Relaxed surfaces of Y2Bi4O8Te (P4/mmm)

Miller indices refer to the conventional cell with roughly a = 5.5 Å, c = 9.0 Å. A slab's termination, or an adsorbate's site, needn't be the most stable one. Unless it was free, the lattice is the bulk crystal's, which may come from another functional.

A (001) slab (16 Bi, 32 O, 4 Te and 8 Y atoms), relaxed in r2SCAN+rVV10:
60
Lattice="5.4645 0 0 0 10.929 0 0 0 34.4437" pbc="T T F"
Te 0 0 7.908
Bi 2.732 0 9.871
Bi 0 2.569 9.913
Bi 0 8.36 9.913
Bi 2.732 5.465 10.024
O 1.384 4.113 11.043
O 4.08 4.113 11.043
O 1.384 6.816 11.043
O 4.08 6.816 11.043
O 1.371 1.395 11.072
O 4.094 1.395 11.072
O 1.371 9.534 11.072
O 4.094 9.534 11.072
Y 2.732 2.757 12.43
Y 0 5.465 12.396
Y 2.732 8.172 12.43
Y 0 0 12.475
O 1.377 1.375 13.808
O 4.088 1.375 13.808
O 1.373 4.09 13.806
O 4.091 4.09 13.806
O 1.373 6.839 13.806
O 4.091 6.839 13.806
O 1.377 9.554 13.808
O 4.088 9.554 13.808
Bi 2.732 0 14.92
Bi 0 2.745 14.918
Bi 2.732 5.465 14.916
Bi 0 8.184 14.918
Te 0 0 17.228
Te 0 5.465 17.215
Bi 2.732 0 19.528
Bi 0 2.72 19.526
Bi 2.732 5.465 19.524
Bi 0 8.21 19.526
O 1.373 1.375 20.637
O 4.091 1.375 20.637
O 1.377 4.09 20.636
O 4.088 4.09 20.636
O 1.377 6.839 20.636
O 4.088 6.839 20.636
O 1.373 9.554 20.637
O 4.091 9.554 20.637
Y 0 0 22.047
Y 2.732 2.708 22.014
Y 0 5.465 21.968
Y 2.732 8.221 22.014
O 1.384 1.351 23.401
O 4.08 1.351 23.401
O 1.371 4.069 23.372
O 4.094 4.069 23.372
O 1.371 6.86 23.372
O 4.094 6.86 23.372
O 1.384 9.578 23.401
O 4.08 9.578 23.401
Bi 2.732 0 24.42
Bi 0 2.896 24.53
Bi 0 8.033 24.53
Bi 2.732 5.465 24.573
Te 0 5.465 26.535

A (001) slab (8 Bi, 16 O, 2 Te and 4 Y atoms), relaxed in r2SCAN+rVV10 with the first 11 atoms held:
30
Lattice="5.4645 0 0 0 5.4645 0 0 0 32.143" pbc="T T F"
Bi 2.732 0 12.62
Bi 0 2.732 12.62
Te 0 0 14.921
Bi 2.732 0 17.222
Bi 0 2.732 17.222
O 1.375 1.375 18.333
O 4.09 1.375 18.333
O 1.375 4.09 18.333
O 4.09 4.09 18.333
Y 0 0 19.707
Y 2.732 2.732 19.707
Bi 2.732 0 7.677
Bi 0 2.732 7.677
O 1.363 1.363 8.7
O 4.101 1.363 8.7
O 1.363 4.101 8.7
O 4.101 4.101 8.7
Y 0 0 10.185
Y 2.732 2.732 10.159
O 1.377 1.377 11.459
O 4.088 1.377 11.459
O 1.377 4.088 11.459
O 4.088 4.088 11.459
O 1.381 1.381 21.047
O 4.083 1.381 21.047
O 1.381 4.083 21.047
O 4.083 4.083 21.047
Bi 2.732 0 22.196
Bi 0 2.732 22.196
Te 0 0 24.189
